Relaxed structures: BaTa on amorphous ZrO2

The learned potential PET-MAD made the oxide and the electrode by melting and quenching. DFT then relaxed the atoms toward forces of 0.1 eV/Å.

A periodic stack of oxide and electrode (Ba15O84Ta15Zr42), relaxed in r2SCAN:
156
Lattice="10.5 0 0 0 10.5 0 0 0 25.1299" pbc="T T T"
O 0.803 0.736 0.307
O 4.328 6.489 0.443
O 6.144 1.529 0.625
Zr 2.255 2.189 0.578
O 8.559 0.465 0.784
O 6.661 4.271 0.808
O 8.095 6.623 1.047
O 2.115 7.253 1.029
O 6.65 9.001 1.206
O 2.469 4.1 1.553
Zr 8.805 4.817 1.641
O 9.409 8.832 1.626
Zr 5.127 3.172 1.653
O 3.74 1.363 1.887
O 8.875 2.67 1.909
Zr 5.494 0.009 2.022
Zr 10.139 0.453 2.075
O 0.126 5.418 2.253
O 3.948 9.062 2.284
Zr 0.474 7.646 2.41
O 1.132 1.904 2.487
O 5.941 6.766 2.512
Zr 3.854 7.129 2.623
O 1.116 9.67 2.76
Zr 7.617 7.988 2.868
O 6.111 2.017 3.129
O 4.768 4.289 3.287
Zr 1.292 3.836 3.432
O 7.763 4.584 3.438
Zr 2.593 0.494 3.57
O 2.016 7.231 3.617
O 6.713 9.68 3.571
O 9.266 0.696 3.948
Zr 8.285 2.556 3.914
O 9.512 7.544 3.86
O 2.883 2.533 4.241
Zr 6.071 5.564 4.278
O 10.093 3.312 4.455
O 4.578 0.419 4.577
O 4.318 6.714 4.636
O 7.196 7.205 4.834
Zr 4.809 2.617 4.973
O 1.918 4.846 4.981
O 1.491 0.592 5.516
Zr 6.538 10.392 5.492
O 7.101 1.834 5.584
Zr 2.211 6.76 5.595
O 5.832 4.274 5.814
Zr 10.024 0.368 6.01
Zr 9.102 7.59 5.998
O 8.306 9.543 6.064
Zr 3.318 10.232 6.296
O 0.437 6.829 6.488
O 4.05 1.881 6.701
O 2.95 8.303 6.753
Ba 1.705 3.099 6.889
O 5.431 9.741 6.982
Ba 5.352 7.094 7.202
Ba 7.949 3.84 7.318
O 9.834 1.642 7.446
O 8.115 6.662 7.421
Ba 1.465 7.765 8.875
Ba 4.705 0.868 9.332
Ba 7.732 8.402 9.526
Ba 10.05 1.072 10.069
Ba 4.205 4.996 10.69
Ba 8.327 4.886 11.255
Ta 4.911 8.504 11.964
Ta 6.549 0.065 12.328
Ta 4.154 0.662 13.149
Ta 5.817 2.904 13.107
Ba 1.417 8.848 13.177
Ba 1.481 3.562 13.265
Ta 7.228 7.799 13.507
Ta 4.766 6.341 13.612
Ta 8.359 2.349 13.68
Ta 8.493 10.136 14.012
Ta 7.38 5.101 14.173
Ta 4.935 8.947 14.745
Ta 6.266 0.867 15.093
Ta 4.712 4.082 15.199
Ta 7.137 3.303 15.965
Ta 5.92 6.606 16.077
Ta 7.3 9.186 16.257
Ba 2.56 6.535 16.53
Ba 9.968 1.202 16.741
Ba 3.277 0.998 16.838
Ba 9.288 6.529 16.909
O 7.891 2.758 17.955
O 8.14 10.239 18.02
Zr 6.543 1.094 18.068
O 5.348 6.283 18.065
Zr 4.731 4.303 18.152
O 2.768 4.611 18.415
O 4.861 2.256 18.785
O 1.237 6.866 18.834
Zr 5.721 8.179 18.836
O 0.408 9.971 18.946
O 7.872 7.816 19.11
O 0.263 2.921 19.171
O 5.53 10.198 19.346
O 9.53 5.216 19.445
Zr 1.146 4.878 19.525
O 2.786 0.013 19.725
Zr 9.042 9.541 19.702
Zr 8.71 3.258 19.754
O 3.794 7.834 19.865
Zr 1.807 8.53 19.917
O 7.172 4.754 20.192
Zr 1.034 1.185 20.27
Zr 4.382 1.116 20.434
O 9.295 1.124 20.376
O 2.683 2.417 20.512
Zr 8.264 6.463 20.595
O 6.816 2.111 20.662
O 9.959 7.911 20.701
O 4.548 4.832 20.824
O 6.154 7.369 21.06
O 7.749 9.716 21.323
O 1.154 4.551 21.53
Zr 4.028 6.596 21.575
O 2.019 7.296 21.585
O 0.934 9.901 21.55
Zr 6.159 3.888 21.794
O 8.753 3.444 21.855
Zr 7.99 1.149 22.086
O 4.942 0.026 22.161
O 0.831 2 22.156
O 4.555 2.548 22.179
Zr 2.607 3.239 22.439
O 9.272 6.146 22.381
Zr 6.175 8.905 22.47
Zr 0.31 7.684 22.674
Zr 10.123 4.379 23.069
O 3.24 5.199 23.183
O 6.22 5.266 23.245
O 4.438 7.885 23.177
Zr 0.759 0.34 23.423
O 6.783 2.43 23.363
O 9.329 1.441 23.612
O 2.722 1.328 23.732
O 9.777 9.153 23.66
O 7.051 10.409 23.71
Zr 4.99 1.285 23.905
O 7.096 7.763 23.918
O 1.818 8.955 23.878
O 0.683 6.141 24.028
O 1.379 3.609 24.256
O 9.083 4.07 24.814
O 4.125 2.996 24.95
Zr 3.411 8.506 24.861
Zr 2.342 5.398 24.973
Zr 6.312 6.149 25.009
Zr 8.219 9.139 24.999
Zr 8.039 2.223 25.064
O 4.51 10.131 25.062

A periodic stack of oxide and electrode (Ba15O84Ta15Zr42), relaxed in r2SCAN:
156
Lattice="10.5 0 0 0 10.5 0 0 0 25.7866" pbc="T T T"
Zr 3.997 7.19 0.285
O 1.434 2.708 0.483
Zr 9.235 8.493 0.481
O 0.034 10.215 0.575
O 9.086 2.288 0.712
O 5.086 8.948 0.763
Zr 7.101 5.632 0.932
O 2.99 0.706 0.971
Zr 10.281 4.141 0.951
Zr 6.899 2.178 1.068
O 2.432 8.11 1.277
O 1.186 5.377 1.429
O 5.164 6.157 1.545
O 5.747 0.664 1.649
O 3.603 3.643 1.585
O 7.552 7.605 1.578
O 8.272 9.996 1.823
O 6.27 3.889 1.917
O 8.784 4.946 2.244
Zr 9.773 0.899 2.258
O 10.082 7.75 2.267
Zr 6.397 9.283 2.422
Zr 2.88 9.759 2.422
Zr 2.263 2.428 2.531
O 0.25 2.906 2.724
Zr 1.348 6.837 2.723
O 1.212 0.472 2.899
O 7.982 1.964 3.038
Zr 4.547 4.797 3.017
O 3.293 6.453 3.248
Zr 8.525 6.871 3.438
O 4.476 9.138 3.514
Zr 7.525 3.902 3.742
O 3.404 1.033 3.777
O 2.764 3.804 4.038
O 6.81 7.924 4.007
O 1.918 8.701 4.028
O 6.513 0.049 4.342
O 9.679 0.319 4.334
O 5.604 3.511 4.358
O 0.616 5.857 4.366
O 8.184 5.446 4.886
Zr 3.851 7.525 4.908
Zr 1.167 0.05 5.117
Zr 8.056 1.059 5.12
Zr 4.597 0.323 5.214
O 4.804 5.783 5.213
O 9.101 7.902 5.181
Zr 1.29 4.056 5.464
O 0.986 2.075 5.727
O 8.077 2.986 5.74
Zr 7.18 8.393 5.977
Zr 0.421 7.295 6.051
O 5.105 8.78 6.107
Zr 4.792 3.957 6.203
O 2.454 7.141 6.268
O 2.908 10.446 6.282
O 4.954 1.853 6.513
O 0.477 9.321 6.515
O 7.774 10.258 6.717
O 2.808 4.047 6.812
Zr 8.218 4.926 6.846
O 10.355 5.102 6.763
O 7.533 6.87 7.258
O 6.269 4.304 7.507
Ba 2.42 1.788 8.087
Ba 3.216 8.613 8.293
Ba 6.773 1.684 8.697
Ba 9.267 9.011 8.705
Ba 0.572 5.485 9.48
Ba 6.213 5.793 9.851
Ta 0.856 9.156 11.598
Ta 3.79 10.004 11.597
Ta 2.953 7.421 11.686
Ta 6.276 8.863 11.696
Ta 8.812 0.048 11.989
Ta 8.867 7.815 12.114
Ta 6.352 0.968 12.264
Ba 1.409 1.888 12.371
Ta 0.778 6.969 13.249
Ba 8.763 3.696 13.478
Ba 4.275 4.173 13.571
Ta 6.8 6.777 13.73
Ta 4.478 7.929 13.778
Ta 4.796 0.114 14.048
Ta 2.278 9.31 13.985
Ta 7.425 9.502 14.197
Ta 10.108 9.503 14.309
Ta 9.124 7.025 14.76
Ba 1.796 6.358 16.847
Ba 1.763 1.383 16.957
Ba 7.412 1.398 17.073
Ba 5.165 8.775 17.053
Ba 6.523 5.303 17.624
Ba 9.21 8.285 18.01
O 5.798 0.096 18.727
O 1.228 4.443 18.795
O 0.871 7.513 19.042
O 0.872 0.066 19.078
O 3.353 2.193 19.125
O 4.028 5.824 19.058
O 3.448 9.121 19.086
O 8.534 10.495 19.18
O 8.563 5.736 19.408
O 6.725 8.031 19.49
Zr 3.014 4.139 19.568
O 8.728 2.748 19.683
Zr 4.123 0.505 19.891
Zr 10.009 4.375 19.93
Zr 1.639 8.887 20.13
Zr 10.05 0.914 20.337
Zr 4.653 7.405 20.259
Zr 6.963 10.008 20.421
O 5.742 1.332 20.948
Zr 7.386 6.56 20.911
O 0.509 2.638 20.972
Zr 7.206 2.665 21.046
O 6.611 4.553 21.152
O 5.078 9.317 21.207
O 2.725 0.036 21.348
O 0.008 9.611 21.422
O 2.691 4.552 21.469
O 2.864 7.738 21.61
O 8.328 0.746 21.689
O 9.981 4.948 21.812
O 7.672 8.627 21.972
O 5.528 6.702 22.171
Zr 3.63 9.39 22.736
Zr 1.145 3.802 22.771
O 7.638 3.108 22.945
O 7.937 6.285 23.048
Zr 9.251 9.598 23.045
Zr 3.284 5.904 23.104
O 1.276 5.924 23.336
O 4.625 4.317 23.544
Zr 6.527 4.778 23.504
Zr 6.364 8.035 23.681
O 5.417 9.886 23.749
Zr 9.855 6.111 23.823
O 10.087 0.829 23.921
O 2.08 2.344 23.851
O 4.047 7.733 24.061
O 10.231 8.181 24.101
Zr 8.684 2.259 24.419
O 2.925 10.309 24.422
O 10.148 3.97 24.489
O 7.895 8.922 24.696
O 6.143 6.431 24.96
O 7.205 1.149 25.083
Zr 1.404 0.88 25.198
Zr 3.322 3.523 25.195
O 7.365 4 25.319
O 3.212 5.552 25.263
O 4.938 2.3 25.425
Zr 4.825 0.325 25.499
O 9.202 6.274 25.755
